Relaxed point defects in LiVSiO4 (Pnma)

Each is one defect in a periodic cell, named by the atoms that it adds and removes. Nearby atoms may have rearranged, and its site needn't be the most stable one. Unless it was free, the lattice is the bulk crystal's, which may come from another functional.

One Si vacancy (Li16O64Si15V16, net moment 28 μB), relaxed in r2SCAN+U:
111
Lattice="0 -5.7042 -9.4417 0 0 -18.8833 10.3032 11.4084 9.4417" pbc="T T T"
O 1.208 -4.278 -24.435
O 1.843 -3.041 -22.176
Si 0.969 -4.278 -21.469
V 2.357 -1.406 -21.238
Li 5.096 0.028 -21.245
O 0.526 -1.394 -20.323
O 6.17 1.426 -20.222
O 1.005 -4.278 -19.876
O 3.387 -0.178 -19.883
Li 0.007 -2.848 -18.87
Li 0.118 -0.004 -18.771
V 2.754 1.426 -18.757
Si 6.097 1.426 -18.628
O 4.605 1.426 -17.997
O 6.953 2.657 -17.896
O 1.913 -0.024 -17.62
O 1.809 -3.035 -17.482
Si 0.962 -4.278 -16.756
V 2.312 -1.321 -16.624
Li 5.144 -0.004 -16.487
Li 5.144 2.857 -16.487
O 0.597 -1.432 -15.641
O 6.174 1.426 -15.519
O 8.588 5.538 -15.521
O 1.007 -4.278 -15.16
O 3.343 -0.202 -15.213
O 3.343 3.054 -15.213
O 5.672 4.287 -15.073
Si 4.18 4.28 -14.447
V 2.629 1.426 -14.202
V 7.502 4.275 -14.158
Li 10.216 5.73 -14.163
Li 0.027 -2.86 -14.127
Si 6.061 1.426 -13.925
O 4.56 1.426 -13.335
O 6.921 2.657 -13.19
O 6.999 5.898 -13.19
O 1.814 -3.05 -12.772
O 4.127 4.275 -12.847
O 1.843 0.188 -12.735
O 9.809 7.13 -12.705
Si 0.975 -4.278 -12.022
V 2.357 -1.446 -11.796
Li 5.145 2.87 -11.82
V 7.975 7.13 -11.785
O 0.526 -1.458 -10.881
O 6.131 1.426 -10.784
O 8.516 5.511 -10.811
O 8.516 8.75 -10.811
O 1.081 -4.278 -10.418
O 3.339 -0.193 -10.404
O 3.339 3.045 -10.404
O 5.677 4.269 -10.326
Si 4.197 4.286 -9.696
Li 0.007 -0.004 -9.429
V 2.81 1.426 -9.435
V 7.499 4.282 -9.427
Li 0.118 -2.848 -9.329
Si 6.075 1.426 -9.188
O 4.62 1.426 -8.512
O 6.934 2.667 -8.455
O 6.953 5.9 -8.454
O 9.312 9.993 -8.413
O 1.913 -2.828 -8.178
O 4.121 4.255 -8.087
O 1.809 0.183 -8.04
O 9.795 7.13 -7.976
V 2.312 -1.531 -7.182
Li 5.16 0.012 -7.06
Li 5.16 2.84 -7.06
V 7.981 7.13 -7.065
Si 9.396 9.998 -6.818
O 0.597 -1.42 -6.199
O 6.271 1.426 -6.092
O 8.536 5.501 -6.095
O 8.536 8.759 -6.095
O 3.34 -0.183 -5.725
O 3.34 3.035 -5.725
O 5.672 4.27 -5.631
Si 4.18 4.276 -5.006
Li 0.027 0.008 -4.685
V 2.826 1.426 -4.743
V 7.502 4.282 -4.716
Si 6.156 1.426 -4.496
O 4.673 1.426 -3.863
O 6.999 2.658 -3.748
O 6.921 5.899 -3.748
O 9.3 9.97 -3.692
O 4.127 4.282 -3.405
O 1.814 0.198 -3.33
O 9.795 7.13 -3.203
Li 5.096 2.824 -2.362
Li 5.145 5.687 -2.378
V 7.936 7.13 -2.348
Si 9.358 9.964 -2.093
O 8.457 5.507 -1.385
O 8.457 8.754 -1.385
O 3.387 3.03 -0.999
O 5.677 4.287 -0.884
Si 4.197 4.271 -0.254
V 7.499 4.275 0.015
O 6.934 5.89 0.986
O 9.312 9.972 1.028
O 9.411 7.13 1.289
O 4.121 4.301 1.355
V 8.057 7.13 2.193
Si 9.396 9.967 2.623
O 8.588 8.723 3.362
Li 10.216 8.53 4.721
O 9.3 9.995 5.75
Si 9.358 10.001 7.349
